Relaxed surfaces of C2Be3Mg (P63mc)

Miller indices refer to the conventional cell with roughly a = 3.2 Å, c = 10.9 Å. A slab's termination, or an adsorbate's site, needn't be the most stable one. Unless it was free, the lattice is the bulk crystal's, which may come from another functional.

A (0001) slab (6 Be, 4 C and 2 Mg atoms), relaxed in r2SCAN with the first 5 atoms held:
12
Lattice="3.1226 0 0 -1.5613 2.7043 0 0 0 24.3833" pbc="T T F"
C 1.561 0.901 9.995
Mg 0 1.803 11.218
Be 1.561 0.901 13.165
C 0 0 13.378
Be 0 1.803 14.272
Be 0 1.803 7.05
C 0 0 7.507
Be 1.561 0.901 8.174
Be 0 0 9.448
Be 0 0 15.6
C 0 1.803 16.015
Mg 1.561 0.901 17.231
